Relaxed structures: C2/c Lu2SiO5(20-1) on P42/nmc HfO2(100)

2 cells of Lu2SiO5(20-1) on 6 of HfO2(100), with [010] along [011]; the film is strained by +1.1% and −4.7% in the plane and +1.1% along its normal. The learned potential PET-MAD placed the film on the substrate, for up to three pairs of terminations. DFT then relaxed up to 6 Å on each side of the interface, with the rest of the substrate held and the rest of the film rigid, and the same atoms of each slab alone.

The interface (66 Hf, 48 Lu, 252 O and 24 Si atoms), relaxed in r2SCAN+rVV10:
390
Lattice="3.5642 5.1523 0 -14.2569 10.3046 0 0 0 53.76" pbc="T T F"
O -5.347 6.063 6.8
O -1.782 6.063 6.8
O 1.782 6.063 6.8
O -12.475 11.215 6.8
O -8.911 11.215 6.8
O -5.347 11.215 6.8
O -1.783 3.343 6.865
O 1.781 3.343 6.865
O -8.912 8.495 6.865
O -5.348 8.495 6.865
O -1.783 8.495 6.865
O -8.912 13.647 6.865
Hf -0.001 2.046 7.14
Hf -7.129 7.199 7.14
Hf -3.565 7.199 7.14
Hf -0.001 7.199 7.14
Hf -10.693 12.351 7.14
Hf -7.129 12.351 7.14
Hf -5.346 4.676 8.405
Hf -1.782 4.676 8.405
Hf 1.782 4.676 8.405
Hf -12.475 9.829 8.405
Hf -8.91 9.829 8.405
Hf -5.346 9.829 8.405
O 0.001 0.693 8.652
O -3.565 3.313 8.699
O -0.001 3.313 8.699
O -7.127 5.846 8.652
O -3.563 5.846 8.652
O 0.001 5.846 8.652
O -10.694 8.465 8.699
O -7.129 8.465 8.699
O -3.565 8.465 8.699
O -10.692 10.998 8.652
O -7.127 10.998 8.652
O -10.694 13.618 8.699
O -5.348 4.135 10.465
O -1.784 4.135 10.465
O 1.78 4.135 10.465
O -12.476 9.288 10.465
O -8.912 9.288 10.465
O -5.348 9.288 10.465
O -1.782 1.568 10.621
Hf 0.002 2.522 10.631
O -8.91 6.72 10.621
O -5.346 6.72 10.621
O -1.782 6.72 10.621
Hf -7.126 7.675 10.631
Hf -3.562 7.675 10.631
Hf 0.002 7.675 10.631
O -12.474 11.872 10.621
O -8.91 11.872 10.621
Hf -10.691 12.827 10.631
Hf -7.126 12.827 10.631
O 0 1.038 12.304
O -3.564 3.615 12.304
O 0 3.614 12.304
Hf -5.346 5.152 12.304
Hf -1.782 5.152 12.304
Hf 1.782 5.152 12.304
O -7.128 6.191 12.304
O -3.564 6.191 12.304
O 0 6.191 12.304
O -10.693 8.767 12.304
O -7.128 8.767 12.304
O -3.564 8.767 12.304
Hf -12.475 10.305 12.304
Hf -8.911 10.305 12.304
Hf -5.346 10.305 12.304
O -10.693 11.343 12.304
O -7.128 11.343 12.304
O -10.693 13.919 12.304
O -1.782 1.538 14.086
Hf -3.564 2.576 14.086
Hf 0 2.576 14.086
O -5.346 4.114 14.086
O -1.782 4.114 14.086
O 1.782 4.114 14.086
O -8.911 6.69 14.086
O -5.346 6.69 14.086
O -1.782 6.69 14.086
Hf -10.693 7.728 14.086
Hf -7.128 7.729 14.086
Hf -3.564 7.728 14.086
O -12.475 9.266 14.086
O -8.911 9.266 14.086
O -5.346 9.266 14.086
O -12.475 11.842 14.086
O -8.911 11.842 14.086
Hf -10.693 12.881 14.086
O 0 1.038 15.869
O -3.564 3.615 15.869
O 0 3.614 15.869
Hf -5.346 5.152 15.869
Hf -1.782 5.152 15.869
Hf 1.782 5.152 15.869
O -7.128 6.191 15.869
O -3.564 6.191 15.869
O 0 6.191 15.869
O -10.693 8.767 15.869
O -7.128 8.767 15.869
O -3.564 8.767 15.869
Hf -12.475 10.305 15.869
Hf -8.911 10.305 15.869
Hf -5.346 10.305 15.869
O -10.693 11.343 15.869
O -7.128 11.343 15.869
O -10.693 13.919 15.869
O -1.782 1.538 17.651
Hf -3.564 2.576 17.651
Hf 0 2.576 17.651
O -5.346 4.114 17.651
O -1.782 4.114 17.651
O 1.782 4.114 17.651
O -8.911 6.69 17.651
O -5.346 6.69 17.651
O -1.782 6.69 17.651
Hf -10.693 7.728 17.651
Hf -7.128 7.729 17.651
Hf -3.564 7.728 17.651
O -12.475 9.266 17.651
O -8.911 9.266 17.651
O -5.346 9.266 17.651
O -12.475 11.842 17.651
O -8.911 11.842 17.651
Hf -10.693 12.881 17.651
O 0 1.038 19.433
O -3.564 3.615 19.433
O 0 3.614 19.433
Hf -5.346 5.152 19.433
Hf -1.782 5.152 19.433
Hf 1.782 5.152 19.433
O -7.128 6.191 19.433
O -3.564 6.191 19.433
O 0 6.191 19.433
O -10.693 8.767 19.433
O -7.128 8.767 19.433
O -3.564 8.767 19.433
Hf -12.475 10.305 19.433
Hf -8.911 10.305 19.433
Hf -5.346 10.305 19.433
O -10.693 11.343 19.433
O -7.128 11.343 19.433
O -10.693 13.919 19.433
O -1.815 1.599 21.016
O -8.893 6.804 20.991
Hf -7.106 7.649 21.116
Hf -0.041 7.641 21.146
O -12.569 9.205 21.112
Hf -0.08 2.557 21.172
O -5.313 6.696 21.22
O -1.839 6.756 21.156
Hf -10.652 7.742 21.203
Hf -3.6 7.792 21.203
O -5.202 9.379 21.239
O -8.868 11.843 21.207
Hf -10.672 12.883 21.215
O 1.873 4.099 21.273
O -5.446 4.15 21.337
O -1.632 4.165 21.282
O -9.037 9.297 21.289
O -12.479 11.794 21.291
O -6.96 8.751 22.838
Hf -12.495 10.288 22.838
O -0.159 0.895 22.921
O -10.61 11.246 22.934
O -6.924 11.384 22.905
O -3.412 3.436 22.971
O 0.037 5.947 22.956
O -7.187 6.121 22.974
Hf -8.732 10.425 22.982
O 0.11 3.404 23.086
O -11.177 8.676 23.091
Hf -5.367 5.034 23.194
O -3.542 5.947 23.223
O -3.876 8.592 23.221
O -10.594 13.815 23.176
Hf 1.785 4.704 23.304
Hf -1.709 4.756 23.321
Hf -5.362 10.089 23.32
O -8.893 8.952 24.375
Hf 0.086 7.337 24.546
Hf -7.269 7.661 24.499
O -1.776 8.758 24.627
O -12.476 11.233 24.622
Hf 0.038 2.022 24.696
Hf -10.53 7.707 24.7
O -8.736 11.723 24.733
Hf -3.319 7.385 24.766
Hf -10.727 12.437 24.79
O -1.65 3.407 24.9
O 1.77 6.068 24.874
O -1.669 6.198 24.899
O -5.541 6.449 24.919
O -8.894 6.462 24.912
O 1.784 3.433 25.053
O -6.078 9.224 25.162
O -9.826 13.734 26.042
O -10.757 9.125 26.172
O -3.634 2.698 26.516
O -4.009 7.679 26.639
O 0.034 1.294 26.722
Lu 2.731 4.386 26.871
O -11.131 11.695 26.903
Lu -5.809 6.373 27.06
O -7.454 7.916 27.067
Lu -6.699 9.99 27.111
Si -10.277 10.33 27.157
O -8.718 10.706 27.414
O -6.493 12.116 27.436
Lu -1.647 2.359 27.524
O 1.044 5.659 27.481
O -5.276 4.391 27.701
O -1.264 4.431 27.741
O -4.271 10.735 27.745
Si -0.966 8.095 27.797
Lu -8.568 13.18 27.801
Si -8.541 7.071 28.032
O 1.226 3.307 28.144
Si 0.239 4.591 28.345
O -2.045 7.113 28.442
Lu -3.122 5.275 28.45
Lu -3.836 8.697 28.544
O -10.96 9.804 28.535
Lu -12.857 11.471 28.473
O -10.129 14.538 28.597
O -3.388 3.096 28.94
O -4.786 6.74 28.871
O -5.915 9.476 29.228
O -0.612 1.809 29.374
O -8.638 7.616 29.547
O 0.048 5.098 29.847
O -8.22 13.011 30.188
O -2.858 5.466 30.422
Lu -10.131 9.368 30.475
Lu -1.086 6.867 30.566
O -3.38 8.2 30.634
O -12.315 10.688 30.632
Si -6.42 9.521 30.776
Lu -10.013 14.135 30.772
Si -1.055 1.715 30.918
O -8.003 9.866 30.936
Lu -4.705 6.556 31
O -11.947 13.204 31.005
O -6.603 5.552 31.066
O -2.62 1.988 31.289
O 2.885 5.425 31.544
O -6.122 8.111 31.533
O -10.094 11.338 31.522
O -4.731 3.689 31.552
Lu 0.913 4.519 31.714
Lu -8.048 7.121 31.653
Si -2.729 9.246 31.702
Si -11.664 11.754 31.683
O -0.454 2.863 31.88
O -5.8 10.592 31.88
Lu -2.646 4.103 32.06
Lu -7.992 11.831 32.06
O -1.006 5.62 32.244
O -9.917 8.196 32.244
O -3.972 5.82 32.87
O -9.318 13.548 32.87
O -3.281 9.158 33.203
O -12.192 11.734 33.203
O 0.919 4.232 33.794
O -7.991 6.808 33.794
Lu 0.075 2.162 33.994
Lu -5.271 9.891 33.994
O -1.786 3.839 34.169
O -7.132 11.567 34.169
Lu -0.715 5.705 34.363
Si -4.124 6.308 34.388
Lu -9.626 8.281 34.363
Si -9.47 14.036 34.388
O -0.541 7.882 34.469
O -9.451 10.458 34.469
O -4.941 7.698 34.6
O -13.851 10.274 34.6
O -1.831 1.502 34.958
O -7.178 9.231 34.958
O -2.667 6.47 35.095
O -11.578 9.046 35.095
Si -2.648 2.892 35.174
Lu -2.49 8.647 35.2
Si -7.995 10.62 35.174
Lu -11.401 11.223 35.2
O -4.988 5.365 35.395
O -10.335 13.094 35.395
Lu 2.068 4.465 35.566
Lu -6.843 7.041 35.566
O 1.222 2.392 35.767
O -4.125 10.12 35.767
O 0.077 5.192 36.36
O -8.834 7.768 36.36
O -2.799 3.378 36.693
O -8.145 11.107 36.693
O -2.199 8.735 37.32
O -11.11 11.311 37.32
Lu -4.12 5.097 37.501
Lu -9.467 12.825 37.501
O 2.595 3.773 37.68
O -6.316 6.349 37.68
Lu 1.282 2.105 37.897
Si -0.435 5.154 37.877
Si -9.346 7.73 37.877
Lu -4.064 9.833 37.897
O -0.649 1.146 38.007
O -5.995 8.875 38.007
O -2.014 5.471 38.09
O -10.924 8.047 38.09
O -4.104 7.123 38.484
O -13.014 9.699 38.484
O -0.118 3.731 38.578
O -5.464 11.46 38.578
Lu -2.052 2.773 38.678
Si 3.23 4.872 38.698
Si -5.68 7.448 38.698
Lu -7.399 10.502 38.678
O 0.195 6.259 38.891
O -8.716 8.835 38.891
Lu -1.997 7.498 39.071
Lu -10.908 10.074 39.071
O -3.922 3.863 39.255
O -9.268 11.591 39.255
O -3.323 9.215 39.881
O -12.234 11.791 39.881
O 2.714 4.825 40.214
O -6.197 7.401 40.214
O -1.996 2.475 40.805
O -7.342 10.204 40.805
Lu 0.724 5.557 41.005
Lu -8.187 8.134 41.005
O -1.137 7.234 41.18
O -10.048 9.811 41.18
O -3.445 6.183 41.334
O -8.791 13.912 41.334
Lu -3.63 3.948 41.374
Si -3.475 9.703 41.399
Lu -8.977 11.677 41.374
Si -12.386 12.28 41.399
O 1.054 3.381 41.574
O -7.856 5.957 41.574
O -1.258 4.851 41.843
O -10.168 7.427 41.843
O -5.56 4.747 42.012
O -10.906 12.476 42.012
Si -2.032 6.261 42.133
Lu -5.377 6.902 42.144
Si -10.942 8.837 42.133
Lu -10.723 14.63 42.144
O -4.292 8.777 42.487
O -13.203 11.353 42.487
Lu -0.83 2.777 42.626
Lu -6.176 10.505 42.626
O 1.907 5.814 42.819
O -7.003 8.39 42.819
O -2.881 3.322 43.392
O -8.227 11.051 43.392
O -2.276 6.534 43.689
O -11.186 9.11 43.689
O -5.251 6.804 44.3
O -10.597 14.532 44.3
O -0.037 3.979 44.409
O -8.947 6.555 44.409
Lu -3.602 8.2 44.691
Lu -12.513 10.777 44.691
Si -3.626 3.13 44.811
Lu 1.768 5.313 44.841
Lu -7.143 7.889 44.841
O -1.597 8.857 44.751
Si -8.973 10.859 44.811
O -10.508 11.433 44.751
O 0.193 6.771 45.337
O -8.718 9.348 45.337
O -0.184 1.573 45.476
O -5.53 9.302 45.476
Lu -1.586 5.557 45.684
Lu -10.497 8.133 45.684
Si 0.205 3.125 45.842
Si -5.141 10.853 45.842
O -3.145 4.173 45.948
Lu -4.902 5.515 45.925
O -8.491 11.901 45.948
Lu -10.248 13.243 45.925
O 1.848 3.165 46.017
O -7.062 5.742 46.017
O -3.268 6.843 46.273
O -12.179 9.419 46.273
O -0.501 4.086 46.888
O -5.847 11.814 46.888

The strained slab of C2/c Lu2SiO5(20-1) alone (48 Lu, 120 O and 24 Si atoms), relaxed in r2SCAN+rVV10:
192
Lattice="3.5642 5.1523 0 -14.2569 10.3046 0 0 0 34.56" pbc="T T F"
O -0.046 7.666 6.992
O -8.957 10.246 6.992
O -0.114 0.703 7.58
O -5.461 8.432 7.581
O 0.94 5.148 7.947
Lu -6.162 6.458 7.938
O -7.972 7.724 7.946
Lu -11.509 14.187 7.939
O -5.33 4.382 7.973
O -10.682 12.107 7.977
Lu -1.851 1.924 8.147
Si -1.174 7.972 8.065
Lu -7.199 9.652 8.148
Si -10.086 10.547 8.066
O -2.472 7.041 8.424
O -11.382 9.613 8.423
O -1.407 4.032 8.5
O -6.754 11.76 8.501
O 1.12 3.012 9.033
Si 0.098 4.303 9.039
Si -8.812 6.879 9.038
O -4.226 10.74 9.033
Lu -3.271 5.06 9.056
Lu -4.088 8.611 9.143
Lu -12.996 11.187 9.142
Lu -8.617 12.787 9.057
O -3.834 2.871 9.476
O -4.866 6.573 9.545
O -9.18 10.598 9.476
O -10.211 14.301 9.545
O -0.762 1.586 10.101
O -6.108 9.315 10.101
O 0.023 5.057 10.461
O -8.887 7.633 10.461
O -2.847 5.386 11.039
O -8.194 13.114 11.04
Lu -1.144 6.855 11.223
Lu -10.055 9.43 11.223
O -3.361 8.138 11.311
O -12.271 10.714 11.31
Si -1.093 1.708 11.665
Lu -4.707 6.481 11.704
Si -6.439 9.437 11.666
Lu -10.053 14.211 11.704
O -6.618 5.533 11.844
O -11.964 13.262 11.844
O -2.666 2.013 11.963
O -8.012 9.741 11.963
O -4.745 3.671 12.277
O -10.091 11.399 12.278
Lu 0.862 4.543 12.442
O 2.854 5.472 12.418
Lu -8.049 7.119 12.442
O -6.057 8.048 12.417
Si -2.759 9.205 12.422
Si -11.669 11.782 12.422
O -0.46 2.858 12.626
O -5.806 10.587 12.626
Lu -2.651 4.098 12.806
Lu -7.998 11.826 12.806
O -1.012 5.615 12.991
O -9.923 8.191 12.991
O -3.977 5.815 13.616
O -9.324 13.543 13.616
O -3.287 9.153 13.949
O -12.197 11.729 13.949
O 0.914 4.227 14.541
O -7.997 6.803 14.541
Lu 0.07 2.157 14.741
Lu -5.277 9.885 14.741
O -1.792 3.834 14.916
O -7.138 11.562 14.916
Lu -0.721 5.7 15.109
Si -4.129 6.303 15.135
Lu -9.631 8.276 15.109
Si -9.476 14.031 15.135
O -0.547 7.877 15.215
O -9.457 10.453 15.215
O -4.947 7.693 15.346
O -13.857 10.269 15.346
O -1.837 1.497 15.705
O -7.184 9.226 15.705
O -2.673 6.465 15.842
O -11.584 9.041 15.842
Si -2.654 2.887 15.92
Lu -2.496 8.642 15.946
Si -8 10.615 15.92
Lu -11.406 11.218 15.946
O -4.994 5.36 16.141
O -10.34 13.089 16.141
Lu 2.062 4.46 16.313
Lu -6.849 7.036 16.313
O 1.216 2.387 16.514
O -4.13 10.115 16.514
O 0.071 5.187 17.106
O -8.839 7.763 17.106
O -2.804 3.373 17.44
O -8.151 11.102 17.44
O -2.205 8.73 18.067
O -11.115 11.306 18.067
Lu -4.126 5.092 18.247
Lu -9.473 12.82 18.247
O 2.589 3.768 18.427
O -6.322 6.344 18.427
Lu 1.277 2.099 18.643
Si -0.441 5.149 18.623
Si -9.351 7.725 18.623
Lu -4.07 9.828 18.643
O -0.654 1.141 18.753
O -2.019 5.466 18.837
O -10.93 8.042 18.837
O -6.001 8.87 18.753
O -4.109 7.118 19.23
O -13.02 9.694 19.23
O -0.123 3.726 19.324
O -5.47 11.454 19.324
Lu -2.058 2.768 19.425
Si 3.225 4.867 19.444
Si -5.686 7.443 19.444
Lu -7.404 10.497 19.425
O 0.189 6.253 19.637
O -8.721 8.83 19.637
Lu -2.003 7.493 19.817
Lu -10.913 10.069 19.817
O -3.928 3.858 20.002
O -9.274 11.586 20.002
O -3.329 9.21 20.627
O -12.239 11.786 20.627
O 2.708 4.82 20.96
O -6.202 7.396 20.96
O -2.002 2.47 21.552
O -7.348 10.199 21.552
Lu 0.718 5.552 21.752
Lu -8.192 8.128 21.752
O -1.143 7.229 21.927
O -10.054 9.806 21.927
Lu -3.636 3.943 22.12
O -3.45 6.178 22.08
Si -3.481 9.698 22.146
Lu -8.983 11.672 22.12
Si -12.391 12.274 22.146
O -8.797 13.906 22.08
O 1.049 3.375 22.321
O -7.862 5.952 22.321
O -1.264 4.846 22.589
O -10.174 7.422 22.589
O -5.565 4.742 22.758
O -10.912 12.471 22.758
Si -2.038 6.256 22.879
Lu -5.383 6.897 22.891
Si -10.948 8.832 22.879
Lu -10.729 14.625 22.891
O -4.298 8.772 23.234
O -13.209 11.348 23.234
Lu -0.835 2.772 23.373
Lu -6.182 10.5 23.373
O 1.901 5.808 23.565
O -7.009 8.385 23.565
O -2.887 3.317 24.139
O -8.233 11.046 24.139
O -2.281 6.528 24.436
O -11.192 9.105 24.436
O -5.257 6.799 25.047
O -10.603 14.527 25.047
O -0.043 3.974 25.155
O -8.953 6.55 25.155
Lu -3.608 8.195 25.437
Lu -12.519 10.772 25.437
O -1.603 8.852 25.497
O -10.513 11.428 25.497
Si -3.632 3.125 25.557
Lu 1.762 5.308 25.588
Lu -7.149 7.884 25.588
Si -8.978 10.854 25.557
O 0.187 6.766 26.083
O -8.723 9.343 26.083
O -0.189 1.568 26.222
O -5.536 9.296 26.222
Lu -1.592 5.552 26.43
Lu -10.502 8.128 26.43
Si 0.199 3.12 26.588
Si -5.147 10.848 26.588
O -3.15 4.168 26.694
Lu -4.908 5.51 26.672
O -8.497 11.896 26.694
Lu -10.254 13.238 26.672
O 1.843 3.16 26.764
O -7.068 5.737 26.764
O -3.274 6.837 27.02
O -12.185 9.414 27.02
O -0.507 4.081 27.634
O -5.853 11.809 27.634
